Relaxed surfaces of La2FeC (Immm)

Miller indices refer to the conventional cell with roughly a = 3.8 Å, b = 3.7 Å, c = 14.8 Å. A slab's termination, or an adsorbate's site, needn't be the most stable one. Unless it was free, the lattice is the bulk crystal's, which may come from another functional.

A (001) slab (4 C, 4 Fe and 8 La atoms), relaxed in r2SCAN:
16
Lattice="3.7232 0 0 0 7.5305 0 0 0 26.6211" pbc="T T F"
La 0 3.703 7.865
La 0 7.468 7.865
Fe 1.862 1.82 9.611
C 1.862 3.703 9.6
Fe 1.862 5.585 9.611
C 1.862 7.469 9.6
La 0 3.705 11.422
La 0 7.471 11.422
La 1.862 1.869 15.199
La 1.862 5.634 15.199
C 0 1.871 17.021
Fe 0 3.754 17.01
C 0 5.636 17.021
Fe 0 7.52 17.01
La 1.862 1.871 18.757
La 1.862 5.636 18.757

A (123) slab (16 C, 16 Fe and 32 La atoms), relaxed in r2SCAN with the first 22 atoms held:
64
Lattice="8.4007 0 0 -1.5924 15.5795 0 0 0 28.3011" pbc="T T F"
La 4.164 3.027 11.997
La 3.368 10.817 11.997
C -0.038 1.323 12.568
C -0.834 9.113 12.568
La 3.365 7.409 13.138
La 2.569 15.199 13.138
Fe 6.676 1.588 13.359
Fe 5.879 9.377 13.359
La 0.789 3.556 13.58
La -0.007 11.346 13.58
C 4.988 1.852 14.151
C 4.192 9.642 14.151
La 0.786 0.149 14.721
La -0.01 7.938 14.721
Fe 3.3 2.117 14.942
Fe 2.504 9.907 14.942
La 5.814 4.085 15.163
La 5.018 11.875 15.163
C 1.613 2.381 15.733
C 0.816 10.171 15.733
La 5.811 0.678 16.304
La 5.015 8.467 16.304
La 6.557 6.507 7.931
C 0.385 7.281 8.405
La 4.563 13.837 8.438
La 1.954 9.407 8.662
La 2.75 1.558 8.761
Fe -1.292 15.503 9.518
C 6.81 0.087 9.659
C 6.05 8.078 9.663
Fe -0.454 8.254 9.7
La 1.888 6.129 9.915
Fe 4.268 8.212 10.191
La 1.015 13.905 10.154
Fe 5.069 0.408 10.293
La 7.463 2.42 10.382
La 6.513 10.429 10.505
C 2.55 8.506 10.929
C 3.331 0.711 10.963
Fe 1.531 0.919 11.568
Fe 0.826 8.835 11.66
La 6.653 6.782 11.775
La 5.837 14.508 11.909
La 1.749 12.566 16.392
La 2.527 4.713 16.526
Fe -0.047 2.659 16.642
Fe -0.752 10.575 16.733
C 5.848 10.783 17.339
C 6.629 2.988 17.372
La 2.667 1.066 17.795
La 1.717 9.074 17.919
Fe 4.111 11.086 18.008
Fe 4.911 3.283 18.111
La 6.572 13.169 18.146
La 7.294 5.365 18.386
Fe 1.233 3.241 18.603
C 3.13 3.418 18.639
C 2.37 11.408 18.642
Fe 0.479 11.572 18.783
La 6.431 9.936 19.54
La 7.224 2.087 19.639
C 0.393 4.214 19.898
La 3.025 13.237 19.863
La 2.621 4.989 20.371

A (015) slab (10 C, 10 Fe and 20 La atoms), relaxed in r2SCAN:
40
Lattice="7.5305 0 0 -1.8086 11.8834 0 0 0 25.3985" pbc="T T F"
La 1.871 6.447 7.957
La 5.637 6.447 7.957
La 1.874 11.321 8.326
La 5.64 11.32 8.326
C 1.875 8.91 8.432
C 5.641 8.91 8.432
Fe -0.009 8.873 8.492
Fe 3.756 8.873 8.492
La 1.899 3.327 10.158
La 5.664 3.327 10.158
Fe -0.001 5.886 10.449
Fe 3.764 5.886 10.449
C 1.882 5.887 10.454
C 5.647 5.887 10.454
La 1.861 8.456 10.93
La 5.626 8.456 10.93
La 1.862 0.349 12.345
La 5.627 0.349 12.345
Fe 0 2.916 12.699
C 1.883 2.916 12.699
Fe 3.765 2.916 12.699
C 5.648 2.916 12.699
La 1.903 5.484 13.053
La 5.669 5.484 13.053
La 0.096 9.26 14.468
La 3.861 9.26 14.468
C 0.075 11.829 14.944
Fe 1.958 11.83 14.95
C 3.84 11.829 14.944
Fe 5.723 11.83 14.95
La 1.866 2.506 15.241
La 5.631 2.506 15.241
Fe 1.966 8.843 16.906
Fe 5.731 8.843 16.906
C 0.081 8.806 16.966
C 3.846 8.806 16.966
La 0.082 6.396 17.073
La 3.848 6.395 17.073
La 0.085 11.269 17.442
La 3.851 11.269 17.442

A (114) slab (10 C, 10 Fe and 20 La atoms), relaxed in r2SCAN:
40
Lattice="9.436 0 0 -2.9638 10.1673 0 0 0 26.4351" pbc="T T F"
La 6.394 10.057 8.734
La 4.981 1.515 8.931
La -1.265 5.087 8.905
La 3.642 6.684 8.94
Fe 7.055 7.397 9.094
C 7.252 0.752 9.32
C 5.94 5.913 9.426
Fe 5.397 4.323 10.215
Fe 3.753 9.385 10.241
La 2.384 3.441 10.994
La 0.793 8.44 10.963
C 4.888 2.74 11.135
La 7.502 2.21 11.24
C 3.338 7.811 11.183
La 5.955 7.334 11.552
Fe 4.459 1.213 12.155
Fe 2.924 6.298 12.176
La 1.541 0.37 13.036
La -0.012 5.425 13.066
C 2.494 4.777 13.205
C 1.012 9.861 13.205
La 5 4.13 13.343
La 3.446 9.184 13.374
Fe 2.064 3.256 14.234
Fe 0.528 8.342 14.255
La 8.468 2.221 14.857
C 1.649 1.744 15.227
La 6.922 7.344 15.17
C 0.099 6.815 15.274
La 4.195 1.116 15.447
La 2.603 6.114 15.416
Fe 1.234 0.17 16.168
Fe -0.41 5.232 16.195
C -0.953 3.642 16.984
C -2.265 8.802 17.089
Fe 7.368 2.158 17.315
La 1.345 2.871 17.47
La 6.252 4.467 17.506
La 0.007 8.039 17.479
La 5.066 9.664 17.675

A (013) slab (8 C, 8 Fe and 16 La atoms), relaxed in r2SCAN:
32
Lattice="7.5305 0 0 -1.8086 9.261 0 0 0 25.3531" pbc="T T F"
La 1.87 4.81 7.889
La 5.635 4.811 7.888
C 1.875 2.469 8.508
C 5.64 2.469 8.508
Fe -0.009 2.466 8.584
Fe 3.756 2.467 8.584
La 0.068 9.198 8.657
La 3.834 9.198 8.657
La 1.858 2.651 11.039
La 5.623 2.651 11.039
Fe -0.008 0.061 11.218
C 1.875 0.059 11.23
Fe 3.758 0.061 11.218
C 5.641 0.059 11.23
La 0.064 6.753 11.505
La 3.83 6.753 11.505
La 1.892 0.263 13.848
La 5.658 0.263 13.848
C 0.081 6.957 14.123
Fe 1.964 6.955 14.135
C 3.847 6.957 14.123
Fe 5.73 6.955 14.135
La 0.099 4.365 14.314
La 3.864 4.365 14.314
La 0.08 7.079 16.696
La 3.845 7.079 16.696
C 0.082 4.547 16.845
Fe 1.966 4.549 16.769
C 3.847 4.547 16.845
Fe 5.731 4.549 16.769
La 0.087 2.205 17.465
La 3.852 2.205 17.465

A (211) slab (14 C, 14 Fe and 28 La atoms, net moment 0.1 μB), relaxed in r2SCAN with the first 22 atoms held:
56
Lattice="7.8303 0 0 -2.5503 15.8311 0 0 0 27.3364" pbc="T T F"
La 1.703 0.287 11.539
La 4.343 8.203 11.539
C 0.45 2.457 12.186
Fe 1.77 6.415 12.186
C 3.09 10.372 12.186
Fe 4.41 14.33 12.186
La 7.028 4.626 12.833
La 1.838 12.542 12.833
La 2.588 3.494 13.21
La 5.228 11.41 13.21
Fe 0.015 1.706 13.857
C 1.335 5.664 13.857
Fe 2.655 9.622 13.857
C 3.975 13.58 13.857
La 0.083 7.834 14.504
La 2.723 15.749 14.504
La 3.473 6.702 14.881
La -1.718 14.617 14.881
C 7.411 0.956 15.528
Fe 0.901 4.914 15.528
C 2.221 8.871 15.528
Fe 3.541 12.829 15.528
La 7.117 2.747 8.001
La 3.653 9.671 8.095
La 2.57 1.826 8.332
C 1.354 3.887 8.779
Fe 2.676 7.974 8.946
Fe 0.103 0.157 8.972
C 4.005 12.005 8.96
La 2.775 14.062 9.297
La 0.183 6.054 9.386
La -1.731 12.889 9.704
La 3.483 4.96 9.768
Fe 0.88 3.161 10.518
C 2.251 7.153 10.544
C 4.822 15.044 10.487
Fe 3.53 11.257 10.598
La 0.997 9.392 11.046
La 6.092 1.427 11.223
La 0.876 11.051 16.047
La 6.038 3.078 16.092
La 4.364 9.885 16.531
La 1.664 1.813 16.702
C 1.258 6.55 16.667
Fe 6.831 0.168 17.129
C 0.388 3.993 17.08
Fe 1.768 8.29 17.187
C 3.067 12.069 17.203
La 1.626 14.189 17.719
La -0.789 6.188 17.853
La 2.537 5.141 18.134
Fe 2.382 10.787 18.391
La 4.979 13.288 18.397
Fe 0.026 3.24 18.704
C 3.548 15.189 18.714
La 5.61 1.464 19.54

A (107) slab (12 C, 12 Fe and 24 La atoms, net moment 2.7 μB), relaxed in r2SCAN with the first 18 atoms held:
48
Lattice="7.4464 0 0 1.8616 15.1725 0 0 0 26.6401" pbc="T T F"
C 3.723 12.257 11.487
C 7.446 12.257 11.487
La 1.862 8.092 11.752
La 5.585 8.092 11.752
Fe 3.723 10.612 12.403
Fe 7.446 10.612 12.403
La 1.862 13.133 13.055
La 5.585 13.133 13.055
C 3.723 8.968 13.32
C 7.446 8.968 13.32
La 1.862 4.803 13.585
La 5.585 4.803 13.585
Fe 3.723 7.324 14.237
Fe 7.446 7.324 14.237
La 1.862 9.844 14.889
La 5.585 9.844 14.889
C 3.723 5.679 15.153
C 7.446 5.679 15.153
La 3.775 0.194 8.456
La 1.857 15.054 8.47
Fe 5.965 2.315 9.52
Fe 1.52 2.339 9.654
La 3.643 4.501 9.715
La 7.565 4.812 9.935
La 5.582 11.555 9.908
C 1.869 0.527 9.991
La 1.859 11.483 9.955
C 5.634 0.576 10.116
Fe 3.767 13.986 10.705
Fe 7.427 13.998 10.733
C 1.915 3.51 11.13
La 3.687 1.483 11.735
La 7.496 1.335 11.851
La 1.864 1.525 15.376
La 5.621 1.351 15.621
Fe 3.761 4.025 16.106
Fe 7.411 4.072 16.121
La 1.869 6.591 16.648
La 5.587 6.388 16.766
C 3.717 2.387 17.044
C 7.516 2.526 17.086
La 2.022 13.431 17.182
Fe 2.895 0.831 17.777
Fe 0.451 0.906 17.908
La 5.884 14.026 17.879
C 8.079 15.148 17.892
La 1.897 3.424 18.542
La 5.536 2.384 18.746

A (213) slab (14 C, 14 Fe and 28 La atoms), relaxed in r2SCAN:
56
Lattice="7.8303 0 0 -1.8012 16.5909 0 0 0 25.6651" pbc="T T F"
La -0.152 5.331 7.586
La -1.055 13.626 7.585
La 5.669 0.559 8.116
La 4.769 8.854 8.116
Fe 7.195 3.244 8.198
Fe 6.295 11.539 8.198
C 6.722 7.507 8.282
C 5.821 15.803 8.282
La 1.117 0.873 9.378
La 0.216 9.168 9.378
C 6.709 2.378 9.738
La 4.629 3.978 9.676
C 5.808 10.674 9.738
La 3.729 12.273 9.676
Fe 6.192 6.628 9.837
Fe 5.291 14.924 9.837
La 0.047 4.219 11.118
La -0.853 12.514 11.118
Fe 6.176 1.41 11.228
Fe 5.276 9.705 11.228
C 5.701 5.633 11.331
C 4.801 13.928 11.331
La 3.519 7.042 11.442
La 2.619 15.337 11.442
C 5.641 0.541 12.833
Fe 5.19 4.689 12.833
La 6.884 7.401 12.792
C 4.74 8.836 12.832
Fe 4.29 12.984 12.833
La 5.983 15.696 12.792
La 3.497 1.976 12.873
La 2.596 10.272 12.873
La 6.861 2.335 14.223
La 5.961 10.631 14.223
C 4.679 3.744 14.334
C 3.779 12.04 14.334
Fe 4.204 7.967 14.437
Fe 3.304 16.263 14.438
La 2.503 5.158 14.547
La 1.602 13.454 14.548
Fe 4.189 2.749 15.828
Fe 3.289 11.044 15.828
C 3.672 6.999 15.927
C 2.772 15.294 15.927
La 5.751 5.399 15.989
La 4.851 13.695 15.989
La 2.334 0.209 16.287
La 1.433 8.504 16.287
C 3.658 1.87 17.383
C 2.759 10.165 17.383
La 5.612 0.523 17.549
Fe 3.186 6.133 17.467
La 4.711 8.819 17.549
Fe 2.285 14.429 17.467
La 2.702 4.046 18.079
La 1.804 12.341 18.08

A (215) slab (16 C, 16 Fe and 32 La atoms), relaxed in r2SCAN with the first 32 atoms held:
64
Lattice="9.436 0 0 2.065 14.9723 0 0 0 26.1942" pbc="T T F"
La 2.881 6.979 10.752
La 8.632 14.466 10.752
Fe 7.232 2.619 10.898
C 5.39 6.362 10.898
Fe 3.547 10.105 10.898
C 11.14 13.848 10.898
La 7.898 5.744 11.044
La 4.212 13.23 11.044
La 4.363 2.112 12.218
La 10.114 9.598 12.218
C 6.872 1.494 12.364
Fe 5.029 5.237 12.364
C 3.186 8.98 12.364
Fe 10.779 12.723 12.364
La 9.38 0.876 12.51
La 5.694 8.362 12.51
La 2.16 4.73 13.684
La 7.91 12.216 13.684
Fe 6.511 0.369 13.83
C 4.668 4.113 13.83
Fe 2.825 7.856 13.83
C 10.418 11.599 13.83
La 7.176 3.495 13.976
La 3.491 10.981 13.976
La 9.392 7.349 15.151
La 5.707 14.835 15.151
Fe 4.307 2.988 15.296
C 2.464 6.731 15.296
Fe 10.058 10.474 15.296
C 8.215 14.217 15.296
La 4.973 6.113 15.442
La 10.723 13.599 15.442
La 7.933 7.012 7.567
La 4.248 14.499 7.567
La 7.531 1.808 7.735
La 3.845 9.294 7.735
C 0.377 1.212 8.112
Fe 7.974 4.895 8.063
C 6.127 8.698 8.112
Fe 4.289 12.381 8.063
La 5.197 4.533 9.131
La 10.947 12.019 9.13
La 0.88 3.13 9.427
La 6.631 10.616 9.427
Fe 9.391 0.072 9.507
C 7.659 3.752 9.473
Fe 5.706 7.558 9.507
C 3.974 11.239 9.473
C 3.88 1.854 16.721
Fe 2.148 5.535 16.687
C 9.631 9.34 16.721
Fe 7.899 13.021 16.687
La 1.223 2.477 16.767
La 6.974 9.963 16.768
La 6.343 1.073 17.064
La 2.657 8.56 17.064
Fe 3.565 0.711 18.131
C 1.727 4.395 18.082
Fe 9.316 8.198 18.132
C 7.477 11.881 18.082
La 4.009 3.799 18.46
La 9.759 11.285 18.46
La 9.357 6.08 18.627
La 5.671 13.566 18.627
